Relaxed structures: R-3m CdCN2(11-20) on P-4m2 HgCdTe2(100) [zincblende (110)]

3 cells of CdCN2(11-20) on 3 of HgCdTe2(100), with [2-201] along [001]; the film is strained by +5.0% and −3.3% in the plane and −0.7% along its normal. The learned potential PET-MAD placed the film on the substrate, for up to three pairs of terminations. DFT then relaxed up to 6 Å on each side of the interface, with the rest of the substrate held and the rest of the film rigid, and the same atoms of each slab alone.

The interface (33 C, 48 Cd, 15 Hg, 66 N and 30 Te atoms), relaxed in r2SCAN+rVV10:
192
Lattice="0 6.5552 0 -13.8267 0 0 0 0 53.76" pbc="T T F"
Te -11.525 4.779 6.506
Te -6.916 4.779 6.506
Te -2.307 4.779 6.506
Hg -9.219 6.106 7.305
Hg -4.61 6.106 7.305
Hg -0.001 6.106 7.305
Cd -11.52 3.359 8.946
Cd -6.911 3.359 8.946
Cd -2.302 3.359 8.946
Te -13.825 1.704 9.048
Te -9.216 1.704 9.048
Te -4.607 1.704 9.048
Hg -9.218 0 11.329
Hg -4.609 0 11.329
Hg 0 0 11.329
Te -11.522 4.909 11.329
Te -6.913 4.909 11.329
Te -2.304 4.909 11.329
Te -9.218 1.646 13.633
Te -4.609 1.646 13.633
Te 0 1.646 13.633
Cd -11.522 3.278 13.633
Cd -6.913 3.278 13.633
Cd -2.304 3.278 13.633
Hg -9.218 0 15.937
Hg -4.609 0 15.937
Hg 0 0 15.937
Te -11.522 4.909 15.937
Te -6.913 4.909 15.937
Te -2.304 4.909 15.937
Te -9.218 1.646 18.242
Te -4.609 1.646 18.242
Te 0 1.646 18.242
Cd -11.522 3.278 18.242
Cd -6.913 3.278 18.242
Cd -2.304 3.278 18.242
Hg -9.218 0 20.546
Hg -4.609 0 20.546
Hg 0 0 20.546
Te -11.522 4.909 20.546
Te -6.913 4.909 20.546
Te -2.304 4.909 20.546
Te -9.218 1.646 22.851
Te -4.609 1.646 22.851
Te 0 1.646 22.851
Cd -11.522 3.278 22.851
Cd -6.913 3.278 22.851
Cd -2.304 3.278 22.851
Hg -9.344 6.304 24.869
Te -6.918 4.923 25.126
Te -2.26 5.105 25.057
Hg -13.718 0.079 25.193
Hg -4.608 0.103 25.33
Te -11.607 4.713 25.284
Te -4.542 2.284 27.134
Cd -7.29 2.964 27.129
Te -9.283 0.919 27.415
Cd -11.34 2.805 27.443
Te -0.225 1.818 27.467
Cd -2.125 4.076 27.608
N -7.865 3.674 29.217
N -2.862 4.929 29.515
N -11.52 3.51 29.573
C -12.494 4.252 29.74
Cd -13.068 0.644 29.754
C -7.801 2.606 29.835
Cd -3.828 2.634 29.841
Cd -8.262 5.82 29.772
C -3.554 5.936 29.8
N -13.463 4.982 29.864
N -4.171 0.347 30.178
N -7.741 1.501 30.364
N -11.415 0.78 31.332
Cd -1.362 5.005 31.391
C -10.618 6.393 31.401
N -0.701 0.81 31.517
C -1.436 1.79 31.504
N -2.168 2.775 31.483
Cd -10.524 3.016 31.468
N -5.234 3.237 31.528
C -5.955 4.234 31.54
N -9.816 5.471 31.463
Cd -5.939 0.874 31.587
N -6.688 5.215 31.577
Cd -12.906 0.805 33.233
N -9.051 2.953 33.15
N -12.165 3.087 33.197
C -12.887 4.082 33.227
N -13.612 5.072 33.247
N -2.915 5.311 33.167
C -3.639 6.302 33.235
N -4.361 0.738 33.317
C -8.327 1.957 33.267
Cd -3.678 3.043 33.273
Cd -8.291 5.231 33.252
N -7.62 0.974 33.39
N -11.282 0.753 34.983
Cd -5.979 0.834 34.984
N -0.674 0.917 34.985
C -1.369 1.927 34.984
N -2.064 2.938 34.983
Cd -10.588 3.019 34.984
N -5.283 3.102 34.985
C -5.978 4.112 34.984
N -6.673 5.123 34.983
Cd -1.37 5.204 34.984
N -9.892 5.287 34.985
C -10.587 6.297 34.984
Cd -12.892 0.834 36.738
N -4.368 0.753 36.737
N -7.588 0.917 36.74
C -8.282 1.927 36.739
N -8.977 2.938 36.737
Cd -3.674 3.019 36.738
N -12.197 3.102 36.74
C -12.891 4.112 36.739
N -13.586 5.123 36.737
Cd -8.283 5.204 36.738
N -2.979 5.287 36.74
C -3.673 6.297 36.739
N -11.282 0.753 38.492
Cd -5.979 0.834 38.493
N -0.674 0.917 38.494
C -1.369 1.927 38.493
N -2.064 2.938 38.492
Cd -10.588 3.019 38.493
N -5.283 3.102 38.494
C -5.978 4.112 38.493
N -6.673 5.123 38.492
Cd -1.37 5.204 38.493
N -9.892 5.287 38.494
C -10.587 6.297 38.493
Cd -12.892 0.834 40.247
N -4.368 0.753 40.246
N -7.588 0.917 40.249
C -8.282 1.927 40.248
N -8.977 2.938 40.246
Cd -3.674 3.019 40.247
N -12.197 3.102 40.249
C -12.891 4.112 40.248
N -13.586 5.123 40.246
Cd -8.283 5.204 40.247
N -2.979 5.287 40.249
C -3.673 6.297 40.248
N -11.282 0.753 42.001
Cd -5.979 0.834 42.002
N -0.674 0.917 42.003
C -1.369 1.927 42.002
N -2.064 2.938 42.001
Cd -10.588 3.019 42.002
N -5.283 3.102 42.003
C -5.978 4.112 42.002
N -6.673 5.123 42.001
Cd -1.37 5.204 42.002
N -9.892 5.287 42.003
C -10.587 6.297 42.002
Cd -12.891 0.833 43.694
Cd -3.674 3.018 43.694
Cd -8.282 5.203 43.694
N -4.391 0.739 43.763
N -7.564 0.931 43.771
C -8.281 1.927 43.763
N -9 2.924 43.763
N -12.172 3.116 43.771
C -12.89 4.113 43.763
N -13.609 5.109 43.763
N -2.955 5.301 43.771
C -3.672 6.298 43.763
N -11.235 0.778 45.428
N -0.722 0.888 45.433
C -1.369 1.926 45.444
N -2.017 2.963 45.428
N -5.331 3.073 45.433
C -5.978 4.111 45.444
N -6.626 5.148 45.428
N -9.94 5.258 45.433
C -10.587 6.296 45.444
Cd -5.974 0.831 45.632
Cd -10.583 3.016 45.632
Cd -1.366 5.201 45.632
Cd -12.892 0.836 47.014
Cd -3.674 3.021 47.014
Cd -8.283 5.206 47.014
N -7.76 0.805 47.223
N -4.184 0.857 47.206
C -8.276 1.924 47.237
N -12.369 2.99 47.223
N -8.793 3.042 47.206
C -12.885 4.109 47.237
N -13.402 5.227 47.206
N -3.151 5.175 47.223
C -3.667 6.294 47.237

The strained slab of R-3m CdCN2(11-20) alone (33 C, 33 Cd and 66 N atoms), relaxed in r2SCAN+rVV10:
132
Lattice="0 6.5552 0 -13.8267 0 0 0 0 30.72" pbc="T T F"
C -8.287 1.92 6.637
C -12.896 4.105 6.637
C -3.678 6.29 6.637
N -7.776 0.8 6.67
N -4.189 0.855 6.67
N -12.385 2.985 6.67
N -8.798 3.04 6.67
N -13.407 5.225 6.67
N -3.167 5.17 6.67
Cd -12.897 0.827 6.796
Cd -3.679 3.013 6.796
Cd -8.288 5.198 6.796
Cd -5.984 0.827 8.256
Cd -10.592 3.012 8.255
Cd -1.375 5.197 8.256
N -11.273 0.753 8.41
N -0.695 0.901 8.41
C -1.375 1.92 8.407
N -2.055 2.938 8.41
N -5.304 3.086 8.41
C -5.984 4.104 8.407
N -6.664 5.123 8.41
N -9.912 5.271 8.41
C -10.593 6.29 8.407
N -4.404 0.727 10.094
N -7.564 0.925 10.095
C -8.289 1.919 10.097
N -9.013 2.913 10.094
N -12.173 3.11 10.095
C -12.897 4.104 10.097
N -13.621 5.098 10.094
N -2.955 5.295 10.095
C -3.68 6.289 10.097
Cd -12.898 0.826 10.154
Cd -3.68 3.011 10.154
Cd -8.289 5.196 10.154
N -11.287 0.744 11.851
Cd -5.984 0.825 11.852
N -0.68 0.908 11.853
C -1.374 1.919 11.852
N -2.069 2.929 11.851
Cd -10.593 3.01 11.852
N -5.289 3.093 11.853
C -5.983 4.104 11.852
N -6.678 5.114 11.851
Cd -1.375 5.195 11.852
N -9.898 5.278 11.853
C -10.592 6.289 11.852
N -4.374 0.744 13.605
Cd -12.898 0.825 13.606
N -7.593 0.908 13.608
C -8.288 1.919 13.607
N -8.983 2.929 13.605
Cd -3.68 3.01 13.606
N -12.202 3.093 13.608
C -12.897 4.104 13.607
N -13.591 5.114 13.605
Cd -8.289 5.195 13.606
N -2.985 5.278 13.608
C -3.679 6.289 13.607
N -11.287 0.744 15.36
Cd -5.984 0.825 15.361
N -0.68 0.908 15.362
C -1.374 1.919 15.361
N -2.069 2.929 15.36
Cd -10.593 3.01 15.361
N -5.289 3.093 15.362
C -5.983 4.104 15.361
N -6.678 5.114 15.36
Cd -1.375 5.195 15.361
N -9.898 5.278 15.362
C -10.592 6.289 15.361
N -4.374 0.744 17.114
Cd -12.898 0.825 17.115
N -7.593 0.908 17.117
C -8.288 1.919 17.116
N -8.983 2.929 17.114
Cd -3.68 3.01 17.115
N -12.202 3.093 17.117
C -12.897 4.104 17.116
N -13.591 5.114 17.114
Cd -8.289 5.195 17.115
N -2.985 5.278 17.117
C -3.679 6.289 17.116
N -11.287 0.744 18.869
Cd -5.984 0.825 18.87
N -0.68 0.908 18.871
C -1.374 1.919 18.87
N -2.069 2.929 18.869
Cd -10.593 3.01 18.87
N -5.289 3.093 18.871
C -5.983 4.104 18.87
N -6.678 5.114 18.869
Cd -1.375 5.195 18.87
N -9.898 5.278 18.871
C -10.592 6.289 18.87
N -4.396 0.731 20.63
Cd -12.897 0.824 20.562
N -7.569 0.922 20.639
C -8.287 1.919 20.631
N -9.005 2.916 20.63
Cd -3.679 3.009 20.562
N -12.178 3.107 20.639
C -12.896 4.104 20.631
N -13.614 5.101 20.63
Cd -8.288 5.194 20.562
N -2.96 5.292 20.639
C -3.678 6.289 20.631
N -11.241 0.77 22.296
N -0.727 0.879 22.301
C -1.375 1.917 22.312
N -2.023 2.955 22.296
N -5.336 3.065 22.301
C -5.984 4.102 22.312
N -6.632 5.14 22.296
N -9.945 5.25 22.301
C -10.593 6.287 22.312
Cd -5.98 0.822 22.5
Cd -10.589 3.007 22.5
Cd -1.371 5.192 22.5
Cd -12.897 0.827 23.882
Cd -3.679 3.012 23.882
Cd -8.288 5.197 23.882
N -7.765 0.796 24.091
N -4.189 0.848 24.074
C -8.281 1.915 24.105
N -12.374 2.982 24.091
N -8.798 3.033 24.074
C -12.89 4.101 24.105
N -13.407 5.218 24.074
N -3.156 5.167 24.091
C -3.672 6.286 24.105

The interface (33 C, 48 Cd, 15 Hg, 66 N and 30 Te atoms), relaxed in r2SCAN+rVV10:
192
Lattice="0 6.5552 0 -13.8267 0 0 0 0 56" pbc="T T F"
Te -13.823 1.51 7.532
Te -9.214 1.51 7.532
Te -4.606 1.51 7.532
Cd -11.519 2.846 8.352
Cd -6.91 2.846 8.352
Cd -2.301 2.846 8.352
Hg -13.824 0.12 9.955
Hg -9.215 0.12 9.955
Hg -4.606 0.12 9.955
Te -11.521 4.975 10.123
Te -6.913 4.975 10.123
Te -2.304 4.975 10.123
Te -9.218 1.646 12.377
Te -4.609 1.646 12.377
Te 0 1.646 12.377
Cd -11.522 3.278 12.377
Cd -6.913 3.278 12.377
Cd -2.304 3.278 12.377
Hg -9.218 0 14.682
Hg -4.609 0 14.682
Hg 0 0 14.682
Te -11.522 4.909 14.682
Te -6.913 4.909 14.682
Te -2.304 4.909 14.682
Te -9.218 1.646 16.986
Te -4.609 1.646 16.986
Te 0 1.646 16.986
Cd -11.522 3.278 16.986
Cd -6.913 3.278 16.986
Cd -2.304 3.278 16.986
Hg -9.218 0 19.291
Hg -4.609 0 19.291
Hg 0 0 19.291
Te -11.522 4.909 19.291
Te -6.913 4.909 19.291
Te -2.304 4.909 19.291
Te -9.218 1.646 21.595
Te -4.609 1.646 21.595
Te 0 1.646 21.595
Cd -11.522 3.278 21.595
Cd -6.913 3.278 21.595
Cd -2.304 3.278 21.595
Hg -9.218 0 23.9
Hg -4.609 0 23.9
Hg 0 0 23.9
Te -11.522 4.909 23.9
Te -6.913 4.909 23.9
Te -2.304 4.909 23.9
Te -13.737 1.887 25.989
Te -9.251 1.72 26.127
Cd -6.838 3.207 26.17
Cd -2.331 3.351 26.241
Te -4.554 1.559 26.301
Cd -11.45 3.519 26.422
Hg -9.347 6.231 27.947
Hg -0.563 0.377 28.098
Hg -4.715 5.875 28.12
Te -7.116 4.621 28.542
Te -2.199 4.81 28.636
Te -11.48 4.768 28.906
N -0.065 1.055 30.25
C -0.204 2.172 30.749
Cd -9.327 3.816 30.95
N -9.917 1.605 31.001
Cd -13.707 5.475 31.008
C -9.284 0.548 31.104
C -4.552 4.739 31.116
N -5.051 5.865 31.08
Cd -4.545 1.467 31.217
N -4.053 3.62 31.154
N -8.691 6.038 31.219
N -0.352 3.266 31.287
N -7.627 3.593 32.613
Cd -6.894 5.87 32.636
C -2.195 0.27 32.722
Cd -11.4 1.547 32.72
C -6.912 2.602 32.693
Cd -2.201 3.556 32.68
N -1.497 5.82 32.683
N -12.166 5.859 32.665
N -2.887 1.284 32.778
N -6.198 1.604 32.781
N -10.779 3.842 32.836
C -11.46 4.853 32.763
N -12.994 1.581 34.38
C -13.713 2.581 34.448
C -4.527 4.732 34.437
N -5.263 5.716 34.421
C -9.117 0.393 34.494
N -9.825 1.397 34.476
Cd -4.538 1.457 34.501
N -0.604 3.568 34.509
Cd -9.117 3.686 34.476
N -3.791 3.745 34.455
Cd -13.741 5.858 34.473
N -8.407 5.948 34.511
C -2.214 0.385 36.203
N -2.909 1.396 36.202
Cd -11.433 1.476 36.203
N -6.129 1.559 36.205
C -6.823 2.57 36.203
N -7.518 3.581 36.202
N -10.738 3.744 36.205
Cd -2.215 3.662 36.203
C -11.432 4.755 36.203
N -12.127 5.766 36.202
Cd -6.824 5.847 36.203
N -1.52 5.929 36.205
C -9.128 0.385 37.958
N -9.823 1.396 37.956
Cd -4.52 1.476 37.958
N -13.042 1.559 37.959
C -13.737 2.57 37.958
N -0.605 3.581 37.956
Cd -9.129 3.662 37.958
N -3.825 3.744 37.959
C -4.519 4.755 37.958
Cd -13.738 5.847 37.958
N -5.214 5.766 37.956
N -8.433 5.929 37.959
C -2.214 0.385 39.712
N -2.909 1.396 39.711
Cd -11.433 1.476 39.712
N -6.129 1.559 39.714
C -6.823 2.57 39.712
N -7.518 3.581 39.711
N -10.738 3.744 39.714
Cd -2.215 3.662 39.712
C -11.432 4.755 39.712
N -12.127 5.766 39.711
Cd -6.824 5.847 39.712
N -1.52 5.929 39.714
C -9.128 0.385 41.467
N -9.823 1.396 41.465
Cd -4.52 1.476 41.467
N -13.042 1.559 41.468
C -13.737 2.57 41.467
N -0.605 3.581 41.465
Cd -9.129 3.662 41.467
N -3.825 3.744 41.468
C -4.519 4.755 41.467
Cd -13.738 5.847 41.467
N -5.214 5.766 41.465
N -8.433 5.929 41.468
C -2.214 0.385 43.221
N -2.909 1.396 43.22
Cd -11.433 1.476 43.221
N -6.129 1.559 43.223
C -6.823 2.57 43.221
N -7.518 3.581 43.22
N -10.738 3.744 43.223
Cd -2.215 3.662 43.221
C -11.432 4.755 43.221
N -12.127 5.766 43.22
Cd -6.824 5.847 43.221
N -1.52 5.929 43.223
Cd -4.519 1.476 44.913
Cd -9.128 3.661 44.913
Cd -13.737 5.846 44.913
C -9.127 0.385 44.982
N -9.845 1.382 44.982
N -13.018 1.573 44.99
C -13.735 2.57 44.982
N -0.627 3.567 44.982
N -3.8 3.759 44.99
C -4.518 4.755 44.982
N -5.236 5.752 44.982
N -8.409 5.944 44.99
N -2.863 1.421 46.647
N -7.472 3.606 46.647
N -12.081 5.791 46.647
C -2.215 0.383 46.663
N -6.176 1.531 46.652
C -6.824 2.568 46.663
N -10.785 3.716 46.652
C -11.433 4.753 46.663
N -1.567 5.901 46.652
Cd -11.429 1.474 46.852
Cd -2.211 3.659 46.852
Cd -6.82 5.844 46.852
Cd -4.519 1.479 48.233
Cd -9.128 3.664 48.233
Cd -13.737 5.849 48.233
N -13.214 1.448 48.442
N -9.638 1.499 48.425
N -3.996 3.633 48.442
N -0.42 3.684 48.425
N -8.605 5.818 48.442
N -5.029 5.869 48.425
C -9.121 0.382 48.456
C -13.73 2.567 48.456
C -4.512 4.752 48.456
